Relaxed structures: I4/mmm SrGa4(112) on P-4m2 CdZnTe2(001) [zincblende (100)]

1 cell of SrGa4(112) on 2 of CdZnTe2(001), with [1-10] along [110]; the film is strained by +1.6% and +0.6% in the plane and −0.5% along its normal. The learned potential PET-MAD placed the film on the substrate, for up to three pairs of terminations. DFT then relaxed up to 6 Å on each side of the interface, with the rest of the substrate held and the rest of the film rigid, and the same atoms of each slab alone.

The interface (8 Cd, 20 Ga, 5 Sr, 16 Te and 8 Zn atoms), relaxed in r2SCAN+rVV10:
57
Lattice="4.4305 4.4305 0 -4.4305 4.4305 0 0 0 50.4" pbc="T T F"
Zn 2.218 2.222 6.724
Te -2.206 4.206 6.725
Te 2.222 4.668 6.729
Cd -4.42 4.427 8.507
Cd 0.008 4.429 8.51
Te 0.008 2.212 10.251
Te -0.007 6.645 10.252
Zn -2.215 2.215 11.701
Zn 2.215 2.215 11.701
Te -2.215 4.431 13.164
Te 2.215 4.431 13.164
Cd 0 0 14.892
Cd 0 4.431 14.892
Te 0 2.215 16.619
Te 0 6.646 16.619
Zn -2.215 2.215 18.082
Zn 2.215 2.215 18.082
Te -2.215 4.431 19.545
Te 2.215 4.431 19.545
Cd 0 0 21.272
Cd 0 4.431 21.272
Te 0 2.215 23
Te 0 6.646 23
Zn -2.215 2.215 24.463
Zn 2.215 2.215 24.463
Te -2.147 4.423 25.91
Te 2.213 4.44 25.934
Cd 0.074 8.782 27.575
Cd 0.036 4.391 27.716
Te -0.361 6.669 29.317
Te -0.117 2.109 29.406
Zn 1.914 6.293 30.506
Ga 0.968 2.233 31.967
Sr -0.371 7.977 32.433
Ga 0.912 4.758 32.451
Ga -1.525 2.329 32.761
Ga -1.681 4.925 32.781
Ga 2.109 5.29 34.717
Ga -2.505 3.517 35.105
Ga -0.439 5.606 35.149
Sr 0.767 2.295 35.243
Ga -0.644 8.159 35.785
Ga -1.162 4.201 37.272
Ga -3.703 4.544 37.904
Sr 1.818 5.64 37.908
Ga -1.521 6.736 37.914
Ga 0.365 2.648 38.544
Ga -0.144 7.606 39.995
Sr -1.538 4.564 40.509
Ga -0.397 1.301 40.675
Ga 1.726 3.422 40.667
Ga 1.465 5.986 41.108
Ga 1.033 2.001 42.94
Ga -1.585 2.116 43.313
Ga 0.918 4.618 43.316
Sr -0.327 7.787 43.338
Ga -1.603 4.637 43.725

The strained slab of I4/mmm SrGa4(112) alone (20 Ga and 5 Sr atoms), relaxed in r2SCAN+rVV10:
25
Lattice="4.4305 4.4305 0 -4.4305 4.4305 0 0 0 25.6" pbc="T T F"
Ga 0.817 2.244 6.972
Ga -1.708 2.303 7.385
Ga 0.761 4.77 7.386
Sr -0.481 7.974 7.375
Ga -1.854 4.916 7.724
Ga 2.158 5.337 9.58
Ga -2.554 3.478 10.013
Ga -0.416 5.616 10.011
Sr 0.743 2.318 10.212
Ga -0.672 8.159 10.699
Ga -1.166 4.236 12.168
Ga -3.708 4.579 12.8
Sr 1.814 5.675 12.805
Ga -1.525 6.77 12.811
Ga 0.36 2.683 13.441
Ga -0.148 7.641 14.891
Sr -1.542 4.599 15.406
Ga -0.402 1.335 15.571
Ga 1.721 3.457 15.564
Ga 1.461 6.02 16.005
Ga 1.029 2.036 17.837
Ga -1.589 2.151 18.209
Ga 0.913 4.653 18.213
Sr -0.332 7.822 18.235
Ga -1.607 4.672 18.622
